Relaxed structures: R-3m RbErS2(0001) on F-43m GaAs(111)A

4 cells of RbErS2(0001) on 4 of GaAs(111)A, with [11-20] along [10-1]; the film is strained by −0.1% and −0.1% in the plane and +0.0% along its normal. The learned potential PET-MAD placed the film on the substrate, for up to three pairs of terminations. DFT then relaxed up to 6 Å on each side of the interface, with the rest of the substrate held and the rest of the film rigid, and the same atoms of each slab alone.

The interface (28 As, 12 Er, 28 Ga, 12 Rb and 24 S atoms), relaxed in r2SCAN+rVV10:
104
Lattice="7.9899 0 0 3.9949 6.9194 0 0 0 60.48" pbc="T T F"
Ga 7.988 0.003 7.093
As 3.997 2.302 7.958
As 7.989 2.205 8.383
As 5.909 5.815 8.372
As 10.079 5.814 8.379
Ga 3.997 0.145 9.04
Ga 2.13 3.381 9.035
Ga 5.86 3.387 9.04
Ga 4.004 6.919 9.601
As 5.996 3.461 11.569
As 9.984 3.462 11.565
As 7.991 6.913 11.567
As 3.994 6.918 11.904
Ga 1.998 1.153 12.457
Ga 5.992 1.153 12.457
Ga 3.995 4.613 12.457
Ga 7.99 4.613 12.457
As 1.998 1.153 14.903
As 5.992 1.153 14.903
As 3.995 4.613 14.903
As 7.99 4.613 14.903
Ga 3.995 2.307 15.719
Ga 7.99 2.307 15.719
Ga 5.992 5.766 15.719
Ga 9.987 5.766 15.719
As 3.995 2.307 18.165
As 7.99 2.307 18.165
As 5.992 5.766 18.165
As 9.987 5.766 18.165
Ga 0 0 18.981
Ga 3.995 0 18.981
Ga 1.998 3.46 18.981
Ga 5.992 3.46 18.981
As 0 0 21.427
As 3.995 0 21.427
As 1.998 3.46 21.427
As 5.992 3.46 21.427
Ga 1.998 1.153 22.243
Ga 5.992 1.153 22.243
Ga 3.995 4.613 22.243
Ga 7.99 4.613 22.243
As 1.991 1.156 24.697
As 6.006 1.159 24.696
As 4.002 4.618 24.691
As 8 4.618 24.71
Ga 3.998 2.307 25.492
Ga 5.99 5.772 25.537
Ga 10.008 5.778 25.542
Ga 7.993 2.309 25.565
As 3.988 2.297 28.013
As 5.743 5.912 28.023
As 10.29 5.942 28.028
As 7.981 2.083 28.066
Ga 8.009 6.705 28.061
Ga 6.121 3.573 28.165
Ga 9.851 3.592 28.167
Rb 1.936 0.924 31.07
Rb 6.031 0.932 31.076
S 1.982 3.255 33.132
S 5.988 3.257 33.134
S 7.979 6.709 33.131
S 3.984 6.705 33.17
Er 3.986 2.12 34.586
Er 7.981 2.12 34.604
Er 5.986 5.538 34.58
Er 9.975 5.537 34.579
S 1.995 0.942 36.057
S 5.98 0.942 36.057
S 3.987 4.412 36.061
S 7.982 4.416 36.068
Rb 1.989 3.255 38.397
Rb 5.984 3.255 38.397
Rb 3.986 6.715 38.397
Rb 7.981 6.715 38.397
S 3.987 2.102 40.74
S 7.981 2.102 40.74
S 5.984 5.561 40.74
S 9.979 5.561 40.74
Er 1.989 0.949 42.201
Er 5.984 0.949 42.201
Er 3.986 4.408 42.201
Er 7.981 4.408 42.201
S 1.989 3.255 43.662
S 5.984 3.255 43.662
S 3.986 6.715 43.662
S 7.981 6.715 43.662
Rb 3.987 2.102 46.005
Rb 7.981 2.102 46.005
Rb 5.984 5.561 46.005
Rb 9.979 5.561 46.005
S 1.987 0.963 48.326
S 5.982 0.963 48.326
S 3.984 4.395 48.326
S 7.979 4.395 48.326
Er 1.986 3.27 49.846
Er 5.981 3.27 49.846
Er 3.983 6.695 49.814
Er 7.978 6.695 49.814
S 3.985 2.1 51.328
S 7.98 2.1 51.328
S 5.984 5.564 51.308
S 9.979 5.564 51.308
Rb 1.988 0.928 53.389
Rb 5.983 0.928 53.389

The strained slab of R-3m RbErS2(0001) alone (12 Er, 12 Rb and 24 S atoms), relaxed in r2SCAN+rVV10:
48
Lattice="7.9899 0 0 3.9949 6.9194 0 0 0 35.84" pbc="T T F"
Rb 1.991 0.973 6.827
Rb 5.986 0.972 6.827
S 1.989 3.265 8.85
S 5.984 3.265 8.85
S 3.988 6.723 8.838
S 7.983 6.723 8.838
Er 3.988 2.133 10.32
Er 7.983 2.133 10.32
Er 5.986 5.547 10.294
Er 9.981 5.548 10.294
S 1.991 0.946 11.767
S 5.986 0.946 11.767
S 3.99 4.431 11.772
S 7.984 4.431 11.772
Rb 1.991 3.265 14.117
Rb 5.986 3.265 14.117
Rb 3.989 6.724 14.117
Rb 7.984 6.724 14.117
S 3.989 2.111 16.461
S 7.984 2.111 16.461
S 5.986 5.571 16.461
S 9.981 5.571 16.461
Er 1.991 0.958 17.922
Er 5.986 0.958 17.922
Er 3.989 4.418 17.922
Er 7.983 4.418 17.922
S 1.991 3.265 19.382
S 5.986 3.265 19.382
S 3.989 6.724 19.382
S 7.984 6.724 19.382
Rb 3.989 2.111 21.726
Rb 7.984 2.111 21.726
Rb 5.986 5.571 21.726
Rb 9.981 5.571 21.726
S 1.989 0.972 24.046
S 5.984 0.972 24.046
S 3.986 4.405 24.046
S 7.981 4.405 24.046
Er 3.985 6.705 25.535
Er 7.98 6.705 25.535
Er 1.988 3.28 25.567
Er 5.983 3.28 25.567
S 3.987 2.11 27.049
S 7.982 2.11 27.049
S 5.986 5.574 27.029
S 9.981 5.574 27.029
Rb 1.99 0.938 29.11
Rb 5.985 0.938 29.11

The interface (28 As, 12 Er, 28 Ga, 12 Rb and 24 S atoms), relaxed in r2SCAN+rVV10:
104
Lattice="7.9899 0 0 3.9949 6.9194 0 0 0 60.48" pbc="T T F"
As 4.051 2.331 7.1
As 7.944 2.33 7.102
As 5.997 5.704 7.097
Ga 0.418 0.232 8.198
Ga 3.59 0.231 8.195
Ga 2.004 2.982 8.195
Ga 5.997 3.459 8.177
As 5.994 3.458 10.631
As 9.989 3.481 10.605
As 8.008 6.909 10.608
As 11.969 6.908 10.608
Ga 1.998 1.155 11.432
Ga 5.993 1.17 11.429
Ga 4.011 4.605 11.43
Ga 7.975 4.605 11.429
As 1.998 1.153 13.887
As 5.992 1.153 13.887
As 3.995 4.613 13.887
As 7.99 4.613 13.887
Ga 3.995 2.307 14.702
Ga 7.99 2.307 14.702
Ga 5.992 5.766 14.702
Ga 9.987 5.766 14.702
As 3.995 2.307 17.148
As 7.99 2.307 17.148
As 5.992 5.766 17.148
As 9.987 5.766 17.148
Ga 0 0 17.964
Ga 3.995 0 17.964
Ga 1.998 3.46 17.964
Ga 5.992 3.46 17.964
As 0 0 20.41
As 3.995 0 20.41
As 1.998 3.46 20.41
As 5.992 3.46 20.41
Ga 1.998 1.153 21.226
Ga 5.992 1.153 21.226
Ga 3.995 4.613 21.226
Ga 7.99 4.613 21.226
As 1.998 1.153 23.672
As 5.992 1.153 23.672
As 3.995 4.613 23.672
As 7.99 4.613 23.672
Ga 9.988 5.765 24.182
Ga 3.974 2.295 24.589
Ga 8.014 2.295 24.591
Ga 5.995 5.794 24.6
As 9.995 5.796 26.481
As 3.927 2.262 27.18
As 8.088 2.266 27.181
As 6.009 5.871 27.183
Ga 6.01 3.474 27.312
Ga 10.017 3.861 27.926
Ga 8.328 6.727 27.981
Ga 11.67 6.712 27.971
As 10.011 5.782 29.796
Rb 4.1 2.448 30.951
Rb 8.103 2.437 30.953
S 2.11 1.293 33.061
S 6.103 1.288 33.056
S 4.105 4.748 33.065
S 8.104 4.745 33.065
Er 0.114 0.118 34.495
Er 4.108 0.116 34.493
Er 2.111 3.615 34.521
Er 6.106 3.615 34.519
S 4.112 2.434 35.981
S 8.102 2.435 35.981
S 6.106 5.913 35.983
S 10.102 5.916 35.985
Rb 2.111 1.292 38.321
Rb 6.106 1.292 38.321
Rb 4.109 4.751 38.321
Rb 8.104 4.751 38.321
S 0.114 0.138 40.665
S 4.109 0.138 40.665
S 2.111 3.598 40.665
S 6.106 3.598 40.665
Er 4.109 2.445 42.125
Er 8.104 2.445 42.125
Er 6.106 5.904 42.125
Er 10.101 5.904 42.125
S 2.111 1.291 43.586
S 6.106 1.291 43.586
S 4.109 4.751 43.586
S 8.104 4.751 43.586
Rb 0.114 0.138 45.93
Rb 4.109 0.138 45.93
Rb 2.111 3.598 45.93
Rb 6.106 3.598 45.93
S 4.106 2.459 48.25
S 8.102 2.459 48.25
S 6.104 5.891 48.25
S 10.099 5.891 48.25
Er 2.108 1.272 49.738
Er 6.103 1.272 49.738
Er 4.106 4.767 49.77
Er 8.101 4.767 49.77
S 0.114 0.141 51.232
S 4.109 0.141 51.232
S 2.11 3.596 51.252
S 6.105 3.596 51.252
Rb 4.108 2.424 53.314
Rb 8.103 2.424 53.314
